Relaxed structures from a DFT study of these cases:
- the reaction ZnCl2(NH3)* + 2 H* (on O) → Zn vacancy holding 2 H + ZnCl2(NH3)(g) at a top Zn atom (originally bonded to 3 O) on bare wurtzite ZnO(10-10)
- the reaction ZnCl2* + NH3(g) → ZnCl2(NH3)* at a top Zn atom (originally bonded to 3 O) on bare wurtzite ZnO(10-10)
- the etch reaction ZnO(s) + 2 HCl(g) + NH3(g) → ZnCl2(NH3)(g) + H2O(g) of bulk ZnO (P63mc)
- a top Zn atom (originally bonded to 3 O) carrying 2 Cl (the surface has 2 H on its O atoms) on bare wurtzite ZnO(10-10)
- a top Zn atom (originally bonded to 3 O) carrying 2 Cl and 1 NH3 (the surface has 2 H on its O atoms) on bare wurtzite ZnO(10-10)
- the reaction Zn* + 2 HCl(g) + NH3(g) → Zn vacancy holding 2 H + ZnCl2(NH3)(g) at a top Zn atom (originally bonded to 3 O) on bare wurtzite ZnO(10-10)

They can include metastable forms and reference structures, such as a clean host or a free molecule. Learned potentials proposed many of the starting structures, and made any amorphous part.

A slab (Cl2H5NO64Zn64), relaxed in r2SCAN+rVV10 with the first 64 atoms held:
136
Lattice="12.232 0 0 -5.4269 10.9622 0 0 0 30" pbc="T T F"
O 2.527 0.332 6
O 8.643 0.332 6
O 4.228 3.072 6
O 10.344 3.072 6
O -0.187 5.813 6
O 5.929 5.813 6
O 1.514 8.554 6
O 7.63 8.554 6
Zn 0.992 1.289 6.344
Zn 7.108 1.289 6.344
Zn 2.693 4.03 6.344
Zn 8.809 4.03 6.344
Zn -1.722 6.77 6.344
Zn 4.394 6.77 6.344
Zn -0.02 9.511 6.344
Zn 6.096 9.511 6.344
Zn 3.892 1.382 6.815
Zn 10.008 1.382 6.815
Zn -0.522 4.123 6.815
Zn 5.593 4.123 6.815
Zn 1.179 6.863 6.815
Zn 7.295 6.863 6.815
Zn -3.236 9.604 6.815
Zn 2.88 9.604 6.815
O 5.562 0.35 6.964
O 11.678 0.35 6.964
O 1.147 3.091 6.964
O 7.263 3.091 6.964
O 2.848 5.832 6.964
O 8.964 5.832 6.964
O -1.566 8.572 6.964
O 4.55 8.572 6.964
O 3.349 1.715 8.765
O 9.465 1.715 8.765
O -1.066 4.455 8.765
O 5.05 4.455 8.765
O 0.635 7.196 8.765
O 6.751 7.196 8.765
O -3.779 9.936 8.765
O 2.336 9.936 8.765
Zn 6.102 0.01 8.878
Zn 12.218 0.01 8.878
Zn 1.687 2.75 8.878
Zn 7.803 2.75 8.878
Zn 3.389 5.491 8.878
Zn 9.505 5.491 8.878
Zn -1.026 8.231 8.878
Zn 5.09 8.231 8.878
Zn 3.021 0.02 9.675
Zn 9.136 0.02 9.675
Zn 4.722 2.76 9.675
Zn 10.838 2.76 9.675
Zn 0.307 5.501 9.675
Zn 6.423 5.501 9.675
Zn 2.008 8.242 9.675
Zn 8.124 8.242 9.675
O 0.285 1.722 9.758
O 6.401 1.722 9.758
O 1.986 4.463 9.758
O 8.102 4.463 9.758
O -2.428 7.203 9.758
O 3.688 7.203 9.758
O -0.727 9.944 9.758
O 5.389 9.944 9.758
O 7.589 8.572 11.521
O 2.497 0.353 11.56
O 8.582 0.365 11.554
Zn 0.815 1.383 11.642
Zn 6.894 1.395 11.639
O 4.211 3.067 11.612
O 10.308 3.092 11.558
Zn 2.535 4.121 11.637
Zn 8.63 4.13 11.622
O -0.205 5.823 11.561
O 5.902 5.834 11.558
Zn -1.88 6.861 11.616
Zn 4.236 6.892 11.647
O 1.481 8.572 11.554
Zn -0.189 9.619 11.646
Zn 5.923 9.611 11.645
Zn 10 1.371 12.42
Zn -0.512 4.111 12.432
Zn 1.199 6.859 12.438
Zn -3.202 9.563 12.36
Zn 2.875 9.61 12.441
Zn 3.86 1.354 12.533
O 7.24 3.11 12.537
Zn 5.573 4.172 12.507
O 8.959 5.826 12.521
Zn 7.28 6.898 12.497
O -1.552 8.539 12.548
O 5.544 0.348 12.571
O 11.661 0.355 12.553
O 1.152 3.081 12.556
O 2.864 5.819 12.552
O 4.536 8.589 12.559
O -3.837 9.854 14.217
O 9.425 1.746 14.337
O -1.119 4.491 14.336
O 0.636 7.219 14.34
O 6.87 7.278 14.325
O 2.277 9.955 14.342
Zn 7.707 2.676 14.393
Zn -2.745 5.662 14.383
Zn 6.007 0.004 14.533
Zn 12.176 0.005 14.513
O 3.312 1.594 14.471
Zn 1.699 2.734 14.503
O 5.129 4.477 14.464
Zn 3.409 5.492 14.498
Zn 5.204 8.243 14.511
Zn -1.074 8.256 14.49
H -4.112 8.964 14.522
Zn -1.226 2.667 14.892
Zn 0.464 5.407 14.92
Zn 2.226 8.131 14.92
Zn 3.825 10.887 14.94
Zn 4.819 2.656 15.008
O 0.292 1.71 15.286
O 6.39 1.714 15.345
O 8.108 4.45 15.257
O 2.006 4.452 15.283
Zn 6.452 5.69 15.261
O 3.769 7.194 15.282
O -0.759 9.914 15.349
O 5.359 9.966 15.32
Zn -2.418 10.798 15.367
O -2.292 7.13 15.458
H 8.289 4.365 16.201
Zn -3.348 7.743 16.873
Cl -3.595 10.033 17.258
Cl 7.049 6.431 17.449
H -1.264 8.11 18.297
N -2.069 7.533 18.524
H -1.74 6.592 18.702
H -2.471 7.897 19.381

A slab (Cl2H5NO64Zn64), relaxed in r2SCAN+rVV10 with the first 64 atoms held:
136
Lattice="12.232 0 0 -5.4269 10.9622 0 0 0 30" pbc="T T F"
O 2.527 0.332 6
O 8.643 0.332 6
O 4.228 3.072 6
O 10.344 3.072 6
O -0.187 5.813 6
O 5.929 5.813 6
O 1.514 8.554 6
O 7.63 8.554 6
Zn 0.992 1.289 6.344
Zn 7.108 1.289 6.344
Zn 2.693 4.03 6.344
Zn 8.809 4.03 6.344
Zn -1.722 6.77 6.344
Zn 4.394 6.77 6.344
Zn -0.02 9.511 6.344
Zn 6.096 9.511 6.344
Zn 3.892 1.382 6.815
Zn 10.008 1.382 6.815
Zn -0.522 4.123 6.815
Zn 5.593 4.123 6.815
Zn 1.179 6.863 6.815
Zn 7.295 6.863 6.815
Zn -3.236 9.604 6.815
Zn 2.88 9.604 6.815
O 5.562 0.35 6.964
O 11.678 0.35 6.964
O 1.147 3.091 6.964
O 7.263 3.091 6.964
O 2.848 5.832 6.964
O 8.964 5.832 6.964
O -1.566 8.572 6.964
O 4.55 8.572 6.964
O 3.349 1.715 8.765
O 9.465 1.715 8.765
O -1.066 4.455 8.765
O 5.05 4.455 8.765
O 0.635 7.196 8.765
O 6.751 7.196 8.765
O -3.779 9.936 8.765
O 2.336 9.936 8.765
Zn 6.102 0.01 8.878
Zn 12.218 0.01 8.878
Zn 1.687 2.75 8.878
Zn 7.803 2.75 8.878
Zn 3.389 5.491 8.878
Zn 9.505 5.491 8.878
Zn -1.026 8.231 8.878
Zn 5.09 8.231 8.878
Zn 3.021 0.02 9.675
Zn 9.136 0.02 9.675
Zn 4.722 2.76 9.675
Zn 10.838 2.76 9.675
Zn 0.307 5.501 9.675
Zn 6.423 5.501 9.675
Zn 2.008 8.242 9.675
Zn 8.124 8.242 9.675
O 0.285 1.722 9.758
O 6.401 1.722 9.758
O 1.986 4.463 9.758
O 8.102 4.463 9.758
O -2.428 7.203 9.758
O 3.688 7.203 9.758
O -0.727 9.944 9.758
O 5.389 9.944 9.758
O 10.304 3.098 11.53
O -0.199 5.825 11.538
O 7.581 8.584 11.53
O 2.503 0.314 11.579
O 8.622 0.372 11.597
Zn 0.829 1.365 11.619
Zn 6.925 1.41 11.643
O 4.251 3.127 11.579
Zn 2.543 4.13 11.648
Zn 8.634 4.141 11.628
O 5.914 5.856 11.565
Zn -1.866 6.842 11.617
Zn 4.216 6.853 11.628
O 1.449 8.518 11.587
Zn -0.209 9.597 11.629
Zn 5.913 9.607 11.618
Zn 3.888 1.412 12.422
Zn -0.468 4.084 12.411
Zn 2.832 9.601 12.405
O 5.544 0.336 12.53
O 11.626 0.35 12.534
Zn 9.995 1.468 12.512
O 1.186 3.036 12.536
Zn 5.633 4.186 12.538
O 8.96 5.857 12.521
Zn 1.16 6.789 12.534
Zn 7.306 6.893 12.492
O 4.512 8.594 12.523
Zn -3.27 9.549 12.476
O 7.277 3.089 12.56
O 2.86 5.826 12.566
O -1.581 8.538 12.572
O -1.095 4.457 14.174
O 3.378 1.765 14.345
O 6.802 7.319 14.319
O -3.831 9.912 14.345
Zn 0.022 0.129 14.36
O 5.11 4.551 14.441
Zn 9.441 5.304 14.354
O 0.554 7.087 14.45
Zn 5.036 8.086 14.353
Zn -0.97 8.287 14.421
O 2.289 9.909 14.354
Zn 6.036 0.031 14.472
O 9.575 1.817 14.473
Zn 1.648 2.767 14.516
Zn 7.802 2.811 14.516
Zn 3.358 5.473 14.537
Zn 9.106 0.071 14.888
Zn -2.296 10.915 14.868
Zn 4.932 2.728 14.965
Zn 2.082 8.087 14.964
O 6.45 1.694 15.287
O 1.982 4.452 15.294
O 8.038 4.508 15.28
O 3.665 7.223 15.298
O -0.767 9.954 15.302
O 5.302 9.954 15.283
O 0.333 1.65 15.398
Zn -1.172 2.868 15.396
Zn 0.278 5.289 15.366
Zn 6.515 5.611 15.399
Zn 7.845 8.389 15.56
Cl -2.392 7.152 15.905
H 5.389 9.726 16.218
O -0.74 4.254 16.753
H -4.497 10.664 17.015
N -4.233 9.695 17.202
Cl 6.386 6.937 17.268
H -0.159 3.927 17.445
H -3.263 9.694 17.51
H 7.445 9.338 17.975

A slab (Cl2H5NO64Zn64), relaxed in r2SCAN+rVV10 with the first 64 atoms held:
136
Lattice="12.232 0 0 -5.4269 10.9622 0 0 0 30" pbc="T T F"
O 2.527 0.332 6
O 8.643 0.332 6
O 4.228 3.072 6
O 10.344 3.072 6
O -0.187 5.813 6
O 5.929 5.813 6
O 1.514 8.554 6
O 7.63 8.554 6
Zn 0.992 1.289 6.344
Zn 7.108 1.289 6.344
Zn 2.693 4.03 6.344
Zn 8.809 4.03 6.344
Zn -1.722 6.77 6.344
Zn 4.394 6.77 6.344
Zn -0.02 9.511 6.344
Zn 6.096 9.511 6.344
Zn 3.892 1.382 6.815
Zn 10.008 1.382 6.815
Zn -0.522 4.123 6.815
Zn 5.593 4.123 6.815
Zn 1.179 6.863 6.815
Zn 7.295 6.863 6.815
Zn -3.236 9.604 6.815
Zn 2.88 9.604 6.815
O 5.562 0.35 6.964
O 11.678 0.35 6.964
O 1.147 3.091 6.964
O 7.263 3.091 6.964
O 2.848 5.832 6.964
O 8.964 5.832 6.964
O -1.566 8.572 6.964
O 4.55 8.572 6.964
O 3.349 1.715 8.765
O 9.465 1.715 8.765
O -1.066 4.455 8.765
O 5.05 4.455 8.765
O 0.635 7.196 8.765
O 6.751 7.196 8.765
O -3.779 9.936 8.765
O 2.336 9.936 8.765
Zn 6.102 0.01 8.878
Zn 12.218 0.01 8.878
Zn 1.687 2.75 8.878
Zn 7.803 2.75 8.878
Zn 3.389 5.491 8.878
Zn 9.505 5.491 8.878
Zn -1.026 8.231 8.878
Zn 5.09 8.231 8.878
Zn 3.021 0.02 9.675
Zn 9.136 0.02 9.675
Zn 4.722 2.76 9.675
Zn 10.838 2.76 9.675
Zn 0.307 5.501 9.675
Zn 6.423 5.501 9.675
Zn 2.008 8.242 9.675
Zn 8.124 8.242 9.675
O 0.285 1.722 9.758
O 6.401 1.722 9.758
O 1.986 4.463 9.758
O 8.102 4.463 9.758
O -2.428 7.203 9.758
O 3.688 7.203 9.758
O -0.727 9.944 9.758
O 5.389 9.944 9.758
O 10.306 3.11 11.53
O -0.204 5.829 11.533
O 2.498 0.298 11.57
O 8.637 0.379 11.599
Zn 0.847 1.374 11.621
Zn 6.933 1.409 11.64
O 4.204 3.049 11.573
Zn 2.546 4.129 11.645
Zn 8.64 4.143 11.626
O 5.891 5.842 11.571
Zn -1.878 6.831 11.618
Zn 4.206 6.87 11.628
O 1.463 8.523 11.587
O 7.602 8.597 11.556
Zn -0.204 9.6 11.627
Zn 5.931 9.625 11.614
Zn -0.448 4.079 12.409
Zn 5.578 4.115 12.441
Zn 2.833 9.613 12.41
O 5.567 0.336 12.52
O 11.648 0.351 12.527
Zn 3.856 1.34 12.518
Zn 10.029 1.468 12.506
O 1.199 3.047 12.529
O 8.92 5.868 12.534
Zn 1.149 6.797 12.533
Zn 7.278 6.913 12.451
O 4.53 8.603 12.538
Zn -3.229 9.58 12.536
O 7.267 3.108 12.554
O 2.859 5.836 12.563
O -1.569 8.52 12.553
O -1.091 4.516 14.148
Zn 0.11 0.154 14.358
O 3.323 1.65 14.404
O 9.542 1.851 14.442
O 5.011 4.442 14.354
Zn 9.455 5.33 14.352
O 6.727 7.246 14.361
Zn 5.003 8.163 14.379
Zn -0.917 8.328 14.39
O -3.798 9.898 14.394
O 2.325 9.898 14.368
Zn 6.034 0.03 14.467
Zn 1.676 2.764 14.532
Zn 7.79 2.8 14.5
Zn 3.331 5.493 14.522
O 0.597 7.099 14.455
Zn 9.117 0.101 14.867
Zn 6.521 5.429 14.932
Zn 4.851 2.621 14.979
Zn 2.12 8.082 15.007
O 6.447 1.706 15.282
O 0.236 1.753 15.263
O 1.986 4.465 15.302
O 8.064 4.504 15.323
O -0.741 9.959 15.261
O 5.335 10.009 15.27
Zn -1.233 2.932 15.369
Zn 0.283 5.296 15.37
O 3.719 7.208 15.373
Zn 7.935 8.359 15.397
Zn -2.367 10.925 15.465
Cl -2.348 7.138 15.88
H 5.533 10.03 16.213
O -0.786 4.3 16.744
N 7.353 8.418 17.349
H -0.214 3.924 17.42
Cl 2.211 0.129 17.518
H 6.368 8.361 17.586
H -4.482 9.307 17.695
H 7.824 7.668 17.846

A slab (Cl2H5NO64Zn64), relaxed in r2SCAN+rVV10 with the first 64 atoms held:
136
Lattice="12.232 0 0 -5.4269 10.9622 0 0 0 30" pbc="T T F"
O 2.527 0.332 6
O 8.643 0.332 6
O 4.228 3.072 6
O 10.344 3.072 6
O -0.187 5.813 6
O 5.929 5.813 6
O 1.514 8.554 6
O 7.63 8.554 6
Zn 0.992 1.289 6.344
Zn 7.108 1.289 6.344
Zn 2.693 4.03 6.344
Zn 8.809 4.03 6.344
Zn -1.722 6.77 6.344
Zn 4.394 6.77 6.344
Zn -0.02 9.511 6.344
Zn 6.096 9.511 6.344
Zn 3.892 1.382 6.815
Zn 10.008 1.382 6.815
Zn -0.522 4.123 6.815
Zn 5.593 4.123 6.815
Zn 1.179 6.863 6.815
Zn 7.295 6.863 6.815
Zn -3.236 9.604 6.815
Zn 2.88 9.604 6.815
O 5.562 0.35 6.964
O 11.678 0.35 6.964
O 1.147 3.091 6.964
O 7.263 3.091 6.964
O 2.848 5.832 6.964
O 8.964 5.832 6.964
O -1.566 8.572 6.964
O 4.55 8.572 6.964
O 3.349 1.715 8.765
O 9.465 1.715 8.765
O -1.066 4.455 8.765
O 5.05 4.455 8.765
O 0.635 7.196 8.765
O 6.751 7.196 8.765
O -3.779 9.936 8.765
O 2.336 9.936 8.765
Zn 6.102 0.01 8.878
Zn 12.218 0.01 8.878
Zn 1.687 2.75 8.878
Zn 7.803 2.75 8.878
Zn 3.389 5.491 8.878
Zn 9.505 5.491 8.878
Zn -1.026 8.231 8.878
Zn 5.09 8.231 8.878
Zn 3.021 0.02 9.675
Zn 9.136 0.02 9.675
Zn 4.722 2.76 9.675
Zn 10.838 2.76 9.675
Zn 0.307 5.501 9.675
Zn 6.423 5.501 9.675
Zn 2.008 8.242 9.675
Zn 8.124 8.242 9.675
O 0.285 1.722 9.758
O 6.401 1.722 9.758
O 1.986 4.463 9.758
O 8.102 4.463 9.758
O -2.428 7.203 9.758
O 3.688 7.203 9.758
O -0.727 9.944 9.758
O 5.389 9.944 9.758
O 7.585 8.568 11.522
O 2.484 0.36 11.563
O 8.58 0.361 11.557
Zn 0.811 1.398 11.634
Zn 6.891 1.415 11.649
O 4.215 3.079 11.615
O 10.313 3.102 11.555
Zn 2.538 4.127 11.65
Zn 8.621 4.145 11.64
O -0.194 5.819 11.555
O 5.907 5.84 11.561
Zn -1.874 6.85 11.619
Zn 4.236 6.871 11.64
O 1.477 8.561 11.554
Zn -0.193 9.613 11.636
Zn 5.926 9.591 11.624
Zn -3.197 9.558 12.341
Zn 9.971 1.405 12.414
Zn -0.514 4.119 12.442
Zn 1.198 6.848 12.441
Zn 2.856 9.608 12.419
O 5.533 0.344 12.542
O 11.63 0.348 12.541
Zn 3.856 1.368 12.532
O 7.253 3.099 12.545
Zn 5.598 4.172 12.53
O 8.988 5.831 12.527
Zn 7.319 6.874 12.505
O -1.557 8.542 12.53
O 1.153 3.076 12.577
O 2.869 5.826 12.582
O 4.526 8.6 12.567
O -3.854 9.856 14.206
O 9.458 1.746 14.347
O -1.096 4.509 14.33
O 0.585 7.212 14.327
O 6.842 7.292 14.311
O 2.282 9.926 14.342
Zn 0.014 0.083 14.39
Zn 5.135 8.075 14.411
Zn 5.99 0.009 14.485
O 3.319 1.603 14.48
Zn 1.703 2.738 14.533
Zn 7.746 2.836 14.494
O 5.126 4.495 14.468
Zn 3.43 5.486 14.546
Zn 9.426 5.589 14.47
Zn -1.128 8.247 14.478
H -4.134 8.96 14.496
Zn 9.125 0.01 14.925
Zn -1.245 2.73 14.947
Zn 0.472 5.408 14.936
Zn 2.135 8.113 14.936
Zn 4.869 2.664 14.99
O 0.26 1.71 15.309
O 6.431 1.689 15.278
O 2.007 4.454 15.317
O 8.141 4.476 15.313
Zn 6.627 5.617 15.287
O 3.7 7.233 15.327
O -0.751 9.907 15.315
O 5.34 9.975 15.32
O -2.369 7.173 15.426
Zn -2.398 10.802 15.37
H 5.597 9.825 16.239
Zn -3.462 7.71 16.829
Cl -3.615 10.066 17.238
Cl 6.739 6.798 17.396
H -1.483 7.722 18.547
N -2.418 7.332 18.603
H -2.339 6.34 18.793
H -2.89 7.766 19.388

A slab (Cl2H5NO64Zn64), relaxed in r2SCAN+rVV10 with the first 64 atoms held:
136
Lattice="12.232 0 0 -5.4269 10.9622 0 0 0 30" pbc="T T F"
O 2.527 0.332 6
O 8.643 0.332 6
O 4.228 3.072 6
O 10.344 3.072 6
O -0.187 5.813 6
O 5.929 5.813 6
O 1.514 8.554 6
O 7.63 8.554 6
Zn 0.992 1.289 6.344
Zn 7.108 1.289 6.344
Zn 2.693 4.03 6.344
Zn 8.809 4.03 6.344
Zn -1.722 6.77 6.344
Zn 4.394 6.77 6.344
Zn -0.02 9.511 6.344
Zn 6.096 9.511 6.344
Zn 3.892 1.382 6.815
Zn 10.008 1.382 6.815
Zn -0.522 4.123 6.815
Zn 5.593 4.123 6.815
Zn 1.179 6.863 6.815
Zn 7.295 6.863 6.815
Zn -3.236 9.604 6.815
Zn 2.88 9.604 6.815
O 5.562 0.35 6.964
O 11.678 0.35 6.964
O 1.147 3.091 6.964
O 7.263 3.091 6.964
O 2.848 5.832 6.964
O 8.964 5.832 6.964
O -1.566 8.572 6.964
O 4.55 8.572 6.964
O 3.349 1.715 8.765
O 9.465 1.715 8.765
O -1.066 4.455 8.765
O 5.05 4.455 8.765
O 0.635 7.196 8.765
O 6.751 7.196 8.765
O -3.779 9.936 8.765
O 2.336 9.936 8.765
Zn 6.102 0.01 8.878
Zn 12.218 0.01 8.878
Zn 1.687 2.75 8.878
Zn 7.803 2.75 8.878
Zn 3.389 5.491 8.878
Zn 9.505 5.491 8.878
Zn -1.026 8.231 8.878
Zn 5.09 8.231 8.878
Zn 3.021 0.02 9.675
Zn 9.136 0.02 9.675
Zn 4.722 2.76 9.675
Zn 10.838 2.76 9.675
Zn 0.307 5.501 9.675
Zn 6.423 5.501 9.675
Zn 2.008 8.242 9.675
Zn 8.124 8.242 9.675
O 0.285 1.722 9.758
O 6.401 1.722 9.758
O 1.986 4.463 9.758
O 8.102 4.463 9.758
O -2.428 7.203 9.758
O 3.688 7.203 9.758
O -0.727 9.944 9.758
O 5.389 9.944 9.758
O 7.608 8.554 11.545
O 2.503 0.337 11.568
O 8.597 0.348 11.551
Zn 0.834 1.381 11.635
Zn 6.93 1.397 11.619
O 4.189 3.104 11.56
O 10.309 3.081 11.562
Zn 8.63 4.132 11.629
O -0.214 5.826 11.565
O 5.917 5.836 11.562
Zn -1.905 6.865 11.636
Zn 4.242 6.863 11.637
O 1.497 8.583 11.575
Zn -0.202 9.596 11.611
Zn 5.949 9.589 11.62
Zn 2.51 4.144 11.654
Zn 10.007 1.358 12.436
Zn -0.53 4.113 12.448
Zn 1.179 6.866 12.44
O 11.668 0.328 12.54
O 5.532 0.351 12.499
Zn 3.863 1.414 12.473
O 7.245 3.083 12.534
Zn 5.577 4.139 12.473
O 8.974 5.809 12.547
Zn 7.313 6.888 12.536
O -1.557 8.563 12.54
Zn -3.265 9.57 12.51
Zn 2.909 9.615 12.46
O 1.141 3.078 12.572
O 2.85 5.844 12.575
O 4.559 8.579 12.56
O 9.469 1.698 14.318
O -3.753 9.931 14.348
Zn 0.638 10.917 14.33
Zn 0.1 0.024 14.398
O 3.409 1.733 14.406
Zn 7.809 2.77 14.415
O 5.086 4.439 14.379
O -1.089 4.491 14.366
O 0.587 7.217 14.366
O 6.781 7.166 14.372
Zn 5.148 8.112 14.416
O 2.361 9.952 14.376
Zn 1.696 2.725 14.525
Zn 3.435 5.496 14.524
Zn 9.432 5.494 14.483
Zn -1.1 8.259 14.457
Zn 0.502 5.385 14.932
Zn 2.17 8.127 14.925
Zn -2.276 10.867 14.945
Zn -1.25 2.675 14.962
Zn 6.632 5.427 15.019
O 6.437 1.635 15.241
H -3.332 7.732 15.167
Zn 9.118 0.064 15.281
O 0.277 1.695 15.315
Zn 4.798 2.762 15.277
O 2.035 4.443 15.303
O -2.503 7.234 15.267
O 3.717 7.223 15.33
O -0.682 9.936 15.348
O 5.369 9.955 15.314
O 8.138 4.384 15.356
H 5.653 9.794 16.222
H -0.221 10.159 16.964
Zn 6.54 1.289 17.133
Cl 8.755 0.751 17.484
Cl 5.037 2.974 17.625
N 0.191 10.593 17.829
H 0.814 9.932 18.277
H -0.56 10.802 18.478

A slab (Cl2H5NO64Zn64), relaxed in r2SCAN+rVV10 with the first 64 atoms held:
136
Lattice="12.232 0 0 -5.4269 10.9622 0 0 0 30" pbc="T T F"
O 2.527 0.332 6
O 8.643 0.332 6
O 4.228 3.072 6
O 10.344 3.072 6
O -0.187 5.813 6
O 5.929 5.813 6
O 1.514 8.554 6
O 7.63 8.554 6
Zn 0.992 1.289 6.344
Zn 7.108 1.289 6.344
Zn 2.693 4.03 6.344
Zn 8.809 4.03 6.344
Zn -1.722 6.77 6.344
Zn 4.394 6.77 6.344
Zn -0.02 9.511 6.344
Zn 6.096 9.511 6.344
Zn 3.892 1.382 6.815
Zn 10.008 1.382 6.815
Zn -0.522 4.123 6.815
Zn 5.593 4.123 6.815
Zn 1.179 6.863 6.815
Zn 7.295 6.863 6.815
Zn -3.236 9.604 6.815
Zn 2.88 9.604 6.815
O 5.562 0.35 6.964
O 11.678 0.35 6.964
O 1.147 3.091 6.964
O 7.263 3.091 6.964
O 2.848 5.832 6.964
O 8.964 5.832 6.964
O -1.566 8.572 6.964
O 4.55 8.572 6.964
O 3.349 1.715 8.765
O 9.465 1.715 8.765
O -1.066 4.455 8.765
O 5.05 4.455 8.765
O 0.635 7.196 8.765
O 6.751 7.196 8.765
O -3.779 9.936 8.765
O 2.336 9.936 8.765
Zn 6.102 0.01 8.878
Zn 12.218 0.01 8.878
Zn 1.687 2.75 8.878
Zn 7.803 2.75 8.878
Zn 3.389 5.491 8.878
Zn 9.505 5.491 8.878
Zn -1.026 8.231 8.878
Zn 5.09 8.231 8.878
Zn 3.021 0.02 9.675
Zn 9.136 0.02 9.675
Zn 4.722 2.76 9.675
Zn 10.838 2.76 9.675
Zn 0.307 5.501 9.675
Zn 6.423 5.501 9.675
Zn 2.008 8.242 9.675
Zn 8.124 8.242 9.675
O 0.285 1.722 9.758
O 6.401 1.722 9.758
O 1.986 4.463 9.758
O 8.102 4.463 9.758
O -2.428 7.203 9.758
O 3.688 7.203 9.758
O -0.727 9.944 9.758
O 5.389 9.944 9.758
O 8.602 0.345 11.549
O 4.157 3.075 11.548
O 2.526 0.333 11.576
Zn 0.861 1.378 11.631
Zn 6.913 1.352 11.607
O 10.321 3.082 11.561
Zn 8.667 4.152 11.593
O -0.228 5.823 11.569
O 5.908 5.864 11.551
Zn -1.916 6.869 11.648
Zn 4.221 6.879 11.643
O 7.62 8.547 11.555
O 1.494 8.598 11.574
Zn 5.954 9.575 11.617
Zn 2.494 4.138 11.657
Zn -0.202 9.632 11.651
Zn 10.049 1.33 12.391
O 7.217 3.119 12.397
Zn 5.531 4.154 12.406
Zn 1.162 6.885 12.442
O 11.701 0.313 12.533
Zn 3.887 1.393 12.51
Zn -0.527 4.116 12.461
Zn 7.3 6.89 12.545
O -1.552 8.553 12.55
Zn -3.251 9.571 12.526
Zn 2.894 9.624 12.491
O 5.569 0.358 12.6
O 1.131 3.071 12.585
O 2.828 5.847 12.556
O 8.96 5.794 12.584
O 4.559 8.587 12.569
Zn 7.835 2.739 14.157
O 9.488 1.709 14.258
O 5.036 4.423 14.293
Zn 0.121 0.001 14.398
O 3.412 1.716 14.437
O -1.127 4.475 14.392
O 6.78 7.126 14.399
O 0.582 7.216 14.367
Zn 5.145 8.106 14.426
O -3.732 9.918 14.365
O 2.37 9.985 14.394
Zn 6.102 0.055 14.535
Zn 1.709 2.712 14.537
Zn 3.399 5.498 14.511
Zn 9.394 5.459 14.503
Zn -1.097 8.278 14.491
Zn -1.218 2.639 14.939
Zn 0.475 5.394 14.928
Zn 6.536 5.384 14.992
Zn 2.141 8.167 14.956
Zn -2.247 10.835 15.004
H -3.326 7.702 15.192
Zn 9.126 0.092 15.291
O 0.294 1.671 15.325
O 6.535 1.813 15.296
Zn 4.798 2.751 15.275
O 2.003 4.443 15.294
O -2.505 7.189 15.285
O 3.691 7.225 15.304
O 5.373 9.955 15.304
O 8.053 4.28 15.406
O -0.654 9.934 15.353
H 5.654 9.814 16.216
Zn 7.375 2.828 16.814
Cl 8.835 0.938 17.397
Cl 5.152 3.55 17.444
H 8.67 4.741 17.888
N 8.242 3.937 18.339
H 8.959 3.439 18.854
H 7.548 4.278 18.995
